Relaxed structures from a DFT study of these cases:
- the reaction Zn* + CO(g) → Zn(CO)* at a top Zn atom (originally bonded to 5 F) on ZnF2(110)
- the reaction Zn(CO)* + 2 F* → Zn vacancy + ZnF2(CO)(g) at a top Zn atom (originally bonded to 5 F) on ZnF2(110)
- the reaction Zn* + 2 F* → Zn vacancy + ZnF2(g) at a top Zn atom (originally bonded to 5 F) on ZnF2(110)
- the reaction Zn* + 2 F* + CO(g) → Zn vacancy + ZnF2(CO)(g) at a top Zn atom (originally bonded to 5 F) on ZnF2(110)
- the vacancy left by removing a top Zn atom (originally bonded to 5 F) and 2 F on ZnF2(110)
- the etch reaction ZnF2(s) + CO(g) → ZnF2(CO)(g) of bulk ZnF2 (P42/mnm)
- a top Zn atom (originally bonded to 5 F) carrying 1 CO on ZnF2(110)

They can include metastable forms and reference structures, such as a clean host or a free molecule. Learned potentials proposed many of the starting structures, and made any amorphous part.

A slab (CF96OZn48), relaxed in r2SCAN+rVV10 with the first 40 atoms held:
146
Lattice="13.2354 0 0 6.6177 12.4841 0 0 0 30" pbc="T T F"
F 0.038 0 6
F 6.654 0 6
F 6.655 3.121 6
F 13.273 3.121 6
F 6.655 6.242 6
F 13.272 6.242 6
F 6.656 9.364 6
F 13.272 9.363 6
F 4.474 1.561 6.997
F 11.092 1.561 6.997
F 4.474 4.682 6.997
F 11.091 4.682 6.997
F 4.474 7.803 6.997
F 11.091 7.803 6.997
F 11.091 10.924 6.997
F 17.709 10.924 6.997
Zn 6.56 1.561 7.133
Zn 13.178 1.561 7.133
Zn 6.56 4.682 7.133
Zn 13.178 4.682 7.133
Zn 6.56 7.803 7.133
Zn 13.178 7.803 7.133
Zn 6.56 10.924 7.133
Zn 13.178 10.924 7.133
F 2.024 1.561 7.246
F 8.642 1.561 7.245
F 8.642 4.682 7.246
F 15.259 4.682 7.246
F 8.642 7.803 7.246
F 15.259 7.803 7.245
F 8.642 10.924 7.246
F 15.259 10.924 7.246
Zn 3.267 0 7.312
Zn 9.885 0 7.311
Zn 3.267 3.121 7.311
Zn 9.884 3.121 7.311
Zn 9.884 6.242 7.312
Zn 16.502 6.242 7.311
Zn 9.884 9.363 7.312
Zn 16.502 9.363 7.311
F 6.456 -0.001 8.558
F 13.074 0.002 8.559
F 6.464 3.124 8.561
F 13.08 3.123 8.559
F 6.461 6.243 8.561
F 13.078 6.243 8.559
F 6.464 9.362 8.561
F 13.08 9.362 8.559
F 3.416 0.008 9.26
F 3.408 3.121 9.265
F 10.029 3.142 9.264
F 3.409 6.242 9.265
F 10.023 6.242 9.282
F 10.029 9.343 9.264
F 16.643 9.364 9.265
F 16.651 12.477 9.26
F 1.327 1.559 10.431
F 7.938 1.554 10.422
F 14.563 4.682 10.434
F 14.563 7.803 10.434
F 7.938 10.931 10.422
F 14.563 10.926 10.431
Zn 9.928 1.558 10.528
F 7.943 4.689 10.456
F 7.943 7.796 10.456
Zn 9.928 10.927 10.528
Zn 0 0.001 10.56
Zn 6.618 0 10.56
Zn 3.312 1.566 10.563
Zn 6.627 3.121 10.56
Zn 13.24 3.119 10.554
Zn 3.314 4.682 10.556
Zn 9.931 4.699 10.6
Zn 6.617 6.242 10.562
Zn 13.241 6.243 10.554
Zn 9.932 7.786 10.6
Zn 16.549 7.802 10.556
Zn 6.627 9.364 10.56
Zn 13.24 9.365 10.554
Zn 16.548 10.919 10.563
F 5.298 1.563 10.683
F 11.917 1.562 10.678
F 5.299 4.678 10.678
F 11.923 4.683 10.694
F 5.299 7.807 10.678
F 11.923 7.802 10.694
F 11.917 10.923 10.678
F 18.534 10.922 10.683
F 3.214 0.001 11.845
F 9.831 0 11.844
F 9.803 3.094 11.823
F 9.803 9.391 11.822
F 3.217 3.129 11.861
F 9.844 6.243 11.929
F 16.462 6.242 11.856
F 16.452 9.356 11.861
F 0.16 0.001 12.562
F 6.778 0.001 12.562
F 6.77 3.114 12.561
F 13.435 3.102 12.551
F 6.738 6.242 12.567
F 13.447 6.243 12.555
F 6.772 9.371 12.561
F 13.435 9.384 12.552
F 11.247 4.6 13.739
F 11.247 7.885 13.739
Zn 3.359 0.017 13.795
Zn 3.349 3.133 13.813
Zn 9.964 3.089 13.765
Zn 3.368 6.242 13.805
Zn 9.964 9.395 13.764
Zn 16.586 9.351 13.812
Zn 16.594 12.467 13.795
F 11.221 1.541 13.866
F 4.599 1.574 13.882
F 4.602 4.683 13.913
Zn 13.294 4.673 13.947
Zn 10.037 6.242 13.926
F 4.602 7.801 13.91
Zn 13.295 7.812 13.947
F 11.221 10.943 13.867
F 17.835 10.911 13.879
Zn 6.681 1.559 13.991
Zn 13.298 1.561 13.991
Zn 6.7 4.68 13.985
Zn 6.7 7.806 13.984
Zn 6.68 10.926 13.99
Zn 13.298 10.923 13.991
F 8.765 1.534 14.122
F 2.148 1.572 14.132
F 8.774 4.637 14.09
F 15.373 4.699 14.139
F 8.773 7.849 14.091
F 15.374 7.785 14.14
F 15.385 10.912 14.134
F 8.765 10.95 14.122
F 13.203 0.003 15.128
F 6.601 3.121 15.127
F 13.204 3.133 15.119
F 6.663 6.243 15.13
F 13.044 6.243 15.09
F 6.596 9.364 15.127
F 13.204 9.351 15.12
F 13.203 12.482 15.128
C 10.462 6.249 16.056
O 10.682 6.262 17.152
